Relaxed surfaces of Sc5Tl3O12 (R3)

Miller indices refer to the conventional cell with roughly a = 14.3 Å, c = 8.8 Å. A slab's termination, or an adsorbate's site, needn't be the most stable one. Unless it was free, the lattice is the bulk crystal's, which may come from another functional.

A (0001) slab (96 O, 40 Sc and 24 Tl atoms), relaxed in r2SCAN with the first 74 atoms held:
160
Lattice="14.2282 0 0 7.1141 12.322 0 0 0 25.76" pbc="T T F"
O 12.35 3.481 10.667
O 19.267 8.955 10.667
O 11.068 12.208 10.667
O 10.902 5.926 10.819
O 17.874 6.479 10.819
O 13.909 12.239 10.819
O 5.561 2.983 11.053
O 8.864 3.325 11.053
O 6.917 6.014 11.053
Sc 16.014 5.425 11.273
Sc 10.92 8.063 11.273
Sc 15.751 11.156 11.273
Sc 7.342 1.88 11.37
Sc 5.071 5.023 11.37
Sc 8.929 5.418 11.37
Sc 14.228 8.215 11.37
Tl 3.631 2.03 11.495
Tl 10.654 2.129 11.495
Tl 7.057 8.163 11.495
Tl 14.045 2.22 11.603
Sc 12.71 5.324 11.628
Sc 17.491 8.345 11.628
Sc 12.484 10.975 11.628
Tl 19.511 11.053 11.603
Tl 9.129 11.371 11.603
O 12.337 0.846 12.097
O 1.679 1.215 12.097
O 7.327 10.261 12.097
O 8.963 0.686 12.219
O 3.227 4.217 12.219
O 14.555 4.323 12.231
O 9.153 7.419 12.219
O 10.694 9.878 12.231
O 17.435 10.444 12.231
O 15.782 7.213 12.386
O 12.584 7.37 12.386
O 14.319 10.061 12.386
O 7.021 2.205 13.374
O 8.808 4.978 13.374
O 5.513 5.139 13.374
O 12.152 4.847 13.63
O 18.182 8.101 13.63
O 12.35 11.696 13.63
O 3.788 1.818 13.782
O 10.759 2.372 13.782
O 6.795 8.132 13.782
O 14.031 1.907 14.015
O 19.789 11.198 14.015
O 8.864 11.539 14.015
Sc 8.899 1.318 14.235
Sc 3.806 3.956 14.235
Sc 8.637 7.048 14.235
Sc 12.186 0.916 14.332
Sc 1.815 1.311 14.332
Sc 7.114 4.107 14.332
Sc 7.342 10.095 14.332
Tl 14.171 4.055 14.457
Tl 17.859 10.245 14.457
Tl 10.654 10.344 14.457
Sc 5.596 1.217 14.59
Sc 10.377 4.238 14.59
Sc 5.37 6.868 14.59
Tl 12.397 6.946 14.565
Tl 16.243 7.263 14.565
Tl 14.045 10.435 14.565
O 14.441 6.153 15.059
O 12.337 9.061 15.059
O 15.907 9.429 15.059
O 10.341 0.11 15.181
O 7.441 0.215 15.194
O 2.039 3.312 15.181
O 3.58 5.77 15.194
O 10.321 6.336 15.194
O 8.963 8.901 15.181
O 12.493 0.928 7.514
O 1.671 1.038 7.514
O 7.178 10.356 7.514
O 5.157 0.822 7.892
O 10.938 4.055 7.892
O 13.952 4.06 7.932
O 5.248 7.445 7.892
O 17.964 10.052 7.932
O 10.769 10.531 7.932
O 12.71 7.168 7.971
O 15.894 7.423 7.971
O 14.081 10.053 7.971
Sc 0 0 8.186
Sc 15.616 2.846 8.449
Sc 14.405 5.987 8.424
Sc 12.211 9.175 8.424
Sc 16.069 9.481 8.424
Sc 8.885 9.697 8.449
Sc 18.184 12.101 8.449
Tl 10.891 6.121 8.548
Tl 17.71 6.372 8.548
Tl 14.083 12.151 8.548
Sc 3.224 0.152 8.578
Sc 12.484 2.716 8.578
Sc 5.634 9.454 8.578
Tl 5.283 2.775 8.706
Tl 9.184 3.187 8.706
Tl 6.876 6.36 8.706
O 7.459 2.047 8.984
O 5.157 4.839 8.984
O 8.727 5.436 8.984
O 16.145 4.862 9.211
O 10.366 8.231 9.211
O 16.173 11.551 9.211
O 10.71 1.616 9.321
O 3.159 2.239 9.321
O 7.474 8.467 9.321
O 14.232 1.805 9.438
O 8.676 11.416 9.438
O 19.777 11.423 9.438
O 14.131 6.313 10.403
O 15.924 9.081 10.403
O 12.63 9.25 10.403
O 8.677 3.101 15.353
O 5.461 3.257 15.353
O 7.204 5.964 15.353
O 1.651 0.887 16.306
O 12.635 0.987 16.306
O 7.056 10.449 16.306
O 5.132 0.673 16.626
O 11.079 4.107 16.626
O 5.131 7.541 16.626
O 13.886 4.061 16.703
O 17.997 9.995 16.703
O 10.802 10.588 16.703
Sc 14.529 5.988 17.149
Sc 12.149 9.067 17.149
Sc 16.006 9.589 17.149
O 12.775 7.04 17.215
O 15.973 7.543 17.215
O 13.937 10.061 17.215
Sc 15.744 2.924 17.275
Sc 8.889 9.547 17.275
Sc 18.052 12.173 17.275
Tl 7.143 0.036 17.435
Sc 3.141 0.166 17.417
Sc 12.514 2.638 17.417
Tl 3.574 6.119 17.435
Tl 10.626 6.168 17.435
Sc 5.687 9.519 17.417
Sc 0 0 17.514
Tl 5.228 2.887 17.599
Tl 9.114 3.084 17.599
Tl 7 6.351 17.599
O 16.105 4.884 17.896
O 10.406 8.255 17.896
O 16.174 11.505 17.896
O 10.735 1.757 18.078
O 3.268 2.146 18.078
O 7.339 8.419 18.078
O 14.218 1.929 18.249
O 7.211 2.118 18.152
O 5.342 5.018 18.152
O 8.789 5.186 18.152
O 19.677 11.348 18.249
O 8.79 11.366 18.249

A (40-41) slab (96 O, 40 Sc and 24 Tl atoms), relaxed in r2SCAN with the first 73 atoms held:
160
Lattice="14.2282 0 0 7.1141 12.5406 0 0 0 25.8078" pbc="T T F"
O 14.441 4.12 10.679
O 15.782 6.993 10.804
O 10.341 10.313 10.829
O 8.793 1.049 10.863
O 10.321 4.053 10.895
O 9.153 7.218 10.944
O 7.441 10.336 10.933
O 12.584 7.044 10.952
Sc 5.37 4.797 11.199
Sc 10.92 8.323 11.243
Sc 14.456 1.954 11.254
Tl 12.397 4.846 11.265
Sc 8.637 5.192 11.254
Sc 12.186 11.379 11.313
Tl 10.745 1.885 11.437
Tl 7.057 8.146 11.409
Sc 14.228 8.281 11.418
Tl 3.54 1.917 11.53
Tl 16.243 4.95 11.565
Sc 17.491 8.08 11.625
Tl 6.931 1.845 11.652
Sc 19.824 11.235 11.682
Sc 16.043 11.509 11.686
Sc 8.899 11.603 11.661
O 19.267 9.187 11.887
O 15.922 9.471 11.927
O 18.016 12.195 11.985
O 6.795 5.975 12.13
O 3.954 6.108 12.05
O 12.627 9.523 12.078
O 14.031 12.003 12.146
O 14.136 0.166 12.217
O 12.675 2.614 12.192
O 1.75 2.726 12.515
O 5.236 3.142 12.537
O 10.759 12.376 12.508
O 8.963 4.904 13.314
O 10.694 8.011 13.271
O 12.337 5.072 13.426
O 14.319 7.926 13.495
O 7.327 8.264 13.589
O 10.341 1.917 13.74
O 8.668 11.137 13.715
O 7.441 1.94 13.844
O 15.907 5.193 13.774
O 17.435 8.197 13.806
O 19.698 11.188 13.862
O 16.267 11.362 13.854
Sc 12.484 8.941 14.11
Sc 12.186 2.983 14.224
Sc 7.342 6.098 14.164
Tl 5.283 8.99 14.176
Sc 15.751 9.336 14.165
Sc 18.034 12.467 14.154
Tl 3.631 6.029 14.347
Tl 14.171 12.29 14.32
Sc 7.114 12.425 14.328
Tl 10.654 6.061 14.44
Tl 9.129 9.094 14.476
Sc 10.377 12.224 14.536
Sc 5.596 2.838 14.592
Sc 1.815 3.112 14.597
Sc 8.899 3.206 14.571
Tl 14.045 5.989 14.562
O 5.038 0.79 14.797
O 1.694 1.074 14.837
O 3.788 3.799 14.896
O 12.627 1.127 14.989
O 13.909 10.119 15.04
O 11.068 10.252 14.961
O 14.031 3.607 15.056
O 7.021 4.31 15.128
O 5.561 6.758 15.103
O 17.919 12.364 7.48
O 5.271 9.144 7.57
O 15.942 9.206 7.604
O 14.342 12.381 7.717
O 7.242 12.295 7.81
O 3.347 0.049 7.911
O 2.102 3.027 7.981
O 5.44 2.98 7.978
O 17.528 6.146 7.988
O 8.88 9.357 7.999
O 8.692 2.873 8.08
O 14.473 6.155 8.084
Tl 5.373 0.773 8.233
Tl 17.765 10.299 8.171
Sc 1.583 1.029 8.401
Sc 3.796 4.205 8.384
Sc 12.508 0.531 8.475
Tl 9.099 0.766 8.511
Tl 14.406 4.071 8.453
Tl 10.596 10.422 8.546
Sc 14.556 10.408 8.526
Sc 7.119 4.02 8.616
Sc 4.944 7.311 8.552
Tl 6.926 10.214 8.581
Sc 16.004 7.439 8.687
O 12.087 4.981 8.835
Sc 10.354 3.867 8.851
O 8.797 5.387 8.904
Sc 12.746 7.002 8.916
Sc 8.962 7.418 8.919
O 10.967 7.969 9.013
O 11.143 1.991 9.179
O 13.956 1.974 9.154
O 5.569 5.379 9.18
O 6.944 7.821 9.247
O 12.568 10.928 9.249
O 14.084 8.538 9.336
O 17.817 8.263 9.618
O 16.033 11.153 9.628
O 19.485 11.505 9.662
O 1.842 0.758 10.405
O 3.586 3.877 10.363
O 5.224 0.944 10.491
O 7.235 3.799 10.604
O 10.744 4.002 15.411
O 8.859 6.885 15.409
O 12.347 7.266 15.444
O 16.045 9.037 16.172
O 17.905 12.102 16.164
O 19.343 9.161 16.324
O 7.229 12.077 16.386
O 14.446 12.457 16.494
O 8.619 2.728 16.623
O 17.391 6.034 16.582
O 8.848 9.407 16.75
O 2.139 2.989 16.824
Sc 1.472 1.008 16.891
O 5.474 2.679 16.864
Sc 3.84 4.124 16.926
O 14.51 5.922 16.866
O 10.251 12.396 16.858
Tl 5.266 0.521 17.07
Sc 12.481 0.527 17.062
Sc 7.12 4.122 17.148
Sc 14.472 10.213 17.108
Sc 5.059 7.13 17.227
Tl 9.238 0.646 17.323
Tl 13.97 3.867 17.311
Sc 15.997 7.44 17.343
Tl 10.838 10.041 17.28
Sc 10.414 3.84 17.403
Sc 8.854 7.188 17.444
Tl 6.855 10.021 17.449
Sc 12.628 6.988 17.467
Tl 17.804 10.171 17.609
O 5.484 5.17 17.685
O 13.984 1.829 17.768
O 10.999 1.905 17.789
O 12.067 4.99 17.814
O 8.808 5.161 17.754
O 10.795 7.83 17.846
O 6.98 7.782 17.884
O 14.096 8.339 17.879
O 12.598 10.996 17.853
O 15.987 11.152 18.205
O 17.708 8.026 18.271
O 19.623 11.326 18.293

A (10-11) slab (48 O, 20 Sc and 12 Tl atoms), relaxed in r2SCAN with the first 32 atoms held:
80
Lattice="8.7325 0 0 -2.8589 8.2512 0 0 0 27.8632" pbc="T T F"
Sc 0.119 0.168 11.17
Tl 3.169 4.354 11.241
O -0.331 2.215 11.408
O 2.057 6.406 11.393
O 2.201 0.256 11.5
Sc 6.22 2.096 11.455
O -0.351 5.681 12.842
Sc 3.336 7.313 12.812
O 6.451 3.613 12.936
Tl 3.292 1.467 13.02
O 2.167 3.411 12.957
Sc 6.203 5.706 12.994
O 4.173 5.312 13.078
O 5.395 7.735 13.074
O 5.483 0.965 13.173
Tl 0.009 3.487 13.205
O 2.514 0.27 14.658
Sc 2.991 4.595 14.673
O 2.521 6.728 14.663
O -0.568 2.097 14.873
Tl 5.986 2.403 14.862
Tl 0.218 6.411 14.92
O -2.08 6.106 15.04
Tl 0.308 0.117 15.061
O 3.816 2.682 15.061
O 0.964 4.372 15.261
Sc 3.362 1.201 16.511
O 3.779 5.149 16.489
O 6.733 3.724 16.593
O 5.532 1.069 16.728
Sc 0.034 3.177 16.742
Sc 2.959 7.235 16.667
O 5.44 4.268 7.396
O -0.489 2.356 7.532
O 2.137 5.943 7.585
Sc -0.132 0.388 7.696
Tl 5.938 2.193 7.75
Tl 0.139 6.387 7.683
O -1.875 6.837 7.658
O 3.71 1.986 7.885
Tl 3.286 4.138 7.855
O 6.673 0.1 8.033
Sc 6.229 5.201 9.194
O 0.775 0.904 9.335
O 0.874 7.762 9.37
Sc -0.05 3.021 9.47
O -0.367 5.102 9.492
Sc 2.884 7.197 9.494
O 1.975 3.342 9.614
O 4.149 5.521 9.567
Sc 2.841 1.349 9.695
O 6.519 3.209 9.745
O 6.731 0.116 10.879
O 4.167 2.277 11.041
O 6.479 6.355 10.952
Sc -0.019 6.562 11.008
O 1.284 1.476 16.804
Sc 5.822 5.554 16.905
O 0.794 7.387 16.932
O 5.002 7.585 16.877
O 3.649 2.387 18.134
O 1.017 4.372 18.139
Sc 5.882 2.551 18.236
O -1.553 6.54 18.253
Sc 3.16 4.442 18.444
Tl 0.271 0.326 18.527
O -0.814 2.371 18.563
O 2.688 6.458 18.591
O 5.241 4.514 18.741
Sc 0.472 6.387 18.72
Sc 0.589 3.332 19.866
O 1.316 1.388 20.047
Sc 3.313 1.749 20.02
O 5.445 1.742 20.087
O 0.811 7.871 20.087
Tl 6.345 5.72 20.239
Tl 2.993 7.884 20.241
O 2.581 3.661 20.258
O -0.47 4.979 20.433
O 5.062 7.396 20.428
